Relaxed point defects in La12TiPd12Sn11 (Amm2)

Each is one defect in a periodic cell, named by the atoms that it adds and removes. Nearby atoms may have rearranged, and its site needn't be the most stable one. Unless it was free, the lattice is the bulk crystal's, which may come from another functional.

One interstitial H atom (HLa48Pd48Sn44Ti4, net moment 0.9 μB), relaxed in r2SCAN with the lattice free:
145
Lattice="0 -13.3359 -7.7244 8.4028 13.3359 7.7244 0 -26.6707 15.4471" pbc="T T T"
Sn 0.001 -13.336 -5.945
Pd 0.001 -15.531 -3.883
Pd 0.001 -11.134 -3.885
La 2.086 -13.333 -3.209
La 2.104 -9.444 -2.279
Sn 0.001 -19.969 -2.004
Sn 0.001 -6.698 -2.005
Sn 4.203 -6.673 -1.981
Sn 0.001 -14.993 -0.948
Sn 0.001 -11.675 -0.947
Sn 4.203 -11.684 -0.949
Pd 0.001 -22.39 -0.074
Pd 0.001 -4.308 -0.066
Pd 0.001 -17.793 -0.034
Pd 2.104 -13.336 -0.043
Pd 0.001 -8.874 -0.027
Pd 4.203 -8.87 -0.019
Pd 4.203 -4.449 -0.016
Pd 2.202 -0.001 0.027
Pd 6.203 -0.001 0.027
La 2.1 -20.038 0.616
La 2.098 -6.633 0.614
La 6.307 -6.633 0.614
La 2.101 -16.106 1.596
La 2.102 -10.562 1.597
La 2.102 -2.743 1.579
La 6.303 -2.743 1.579
Sn 0.001 -26.674 1.784
Sn 0.001 -13.333 1.859
Sn 4.203 -13.334 1.889
Sn 4.203 0.002 2.011
Sn 0.001 -18.408 2.842
Sn 0.001 -8.265 2.846
Sn 0.001 -21.637 2.883
Sn 4.203 -8.29 2.867
Sn 0.001 -5.029 2.887
Sn 4.203 -5.009 2.888
Pd 0.001 -28.87 3.847
Pd 0.001 -24.472 3.845
Pd 2.118 -20.015 3.832
Pd 0.001 -15.63 3.811
Pd 4.203 -15.573 3.823
Pd 4.203 -11.101 3.822
Pd 0.001 -11.047 3.813
Pd 2.115 -6.656 3.83
Pd 6.291 -6.656 3.83
Pd 4.203 -2.239 3.874
Pd 4.203 2.245 3.875
La 2.087 -26.671 4.522
La 2.068 -13.336 4.54
La 6.337 -13.336 4.54
La 6.319 0.003 4.515
La 2.104 -22.781 5.446
La 2.055 -17.243 5.419
La 2.056 -9.431 5.421
La 6.35 -9.431 5.421
La 2.105 -3.884 5.447
La 6.301 -3.884 5.447
La 6.301 3.892 5.446
H 0.001 -13.336 5.602
Sn 0.001 -33.306 5.722
Sn 0.001 -20.037 5.72
Sn 4.203 -20.014 5.745
Sn 4.203 -6.657 5.737
Sn 4.203 -15.046 6.727
Sn 4.203 -11.629 6.728
Sn 0.001 -28.331 6.78
Sn 0.001 -25.01 6.782
Sn 4.203 -25.018 6.779
Ti 0.001 -14.746 6.807
Ti 0.001 -11.926 6.807
Sn 4.203 -1.649 6.774
Pd 0.001 -17.625 7.649
Pd 0.001 -35.7 7.661
Pd 0.001 -31.126 7.698
Pd 2.104 -26.672 7.684
Pd 0.001 -22.214 7.704
Pd 4.203 -22.209 7.71
Pd 4.203 -17.79 7.71
Pd 4.203 -8.883 7.709
Pd 4.203 -4.463 7.706
Pd 6.302 0 7.682
Pd 2.212 -13.338 7.763
Pd 6.193 -13.338 7.763
La 2.1 -33.371 8.342
La 2.098 -19.972 8.34
La 6.307 -19.972 8.34
La 6.305 -6.702 8.34
La 2.1 -29.441 9.323
La 2.101 -23.899 9.325
La 2.105 -16.083 9.307
La 6.3 -16.083 9.307
La 2.105 -10.592 9.308
La 6.301 -10.592 9.308
La 6.305 -2.77 9.321
La 6.303 2.774 9.322
Sn 0.001 -26.668 9.581
Sn 4.203 -26.668 9.611
Sn 4.203 -13.337 9.744
Sn 0.001 -34.971 10.609
Sn 0.001 -31.732 10.573
Sn 0.001 -21.611 10.577
Sn 4.203 -21.629 10.596
Sn 0.001 -18.37 10.612
Sn 4.203 -18.352 10.617
Sn 4.203 -8.323 10.613
Sn 4.203 -5.043 10.588
Pd 4.203 -28.907 11.546
Pd 4.203 -24.436 11.547
Pd 2.116 -33.345 11.556
Pd 0.001 -28.917 11.583
Pd 0.001 -24.428 11.586
Pd 2.114 -19.997 11.558
Pd 6.292 -19.997 11.558
Pd 4.203 -15.579 11.605
Pd 4.203 -11.093 11.606
Pd 6.288 -6.679 11.557
La 2.077 -26.671 12.246
La 6.329 -26.671 12.246
La 6.318 -13.335 12.246
La 2.053 -30.569 13.148
La 6.351 -3.907 13.143
La 2.053 -22.774 13.153
La 6.353 -22.774 13.153
La 2.104 -17.223 13.173
La 6.301 -17.223 13.173
La 6.301 -9.445 13.17
Sn 4.203 -19.997 13.464
Sn 4.203 -28.375 14.449
Ti 0.001 -28.044 14.485
Ti 0.001 -25.296 14.486
Sn 4.203 -24.967 14.451
Sn 4.203 -14.989 14.501
Pd 4.203 -22.219 15.433
Pd 4.203 -17.797 15.434
Pd 6.302 -13.336 15.408
La 6.306 -20.035 16.066
La 2.101 -23.927 17.028
La 6.304 -23.927 17.028
La 6.306 -16.105 17.048
La 6.304 -10.563 17.05
Sn 4.203 -21.657 18.336
Sn 4.203 -18.376 18.316
Pd 6.289 -20.009 19.28
La 6.353 -17.233 20.872
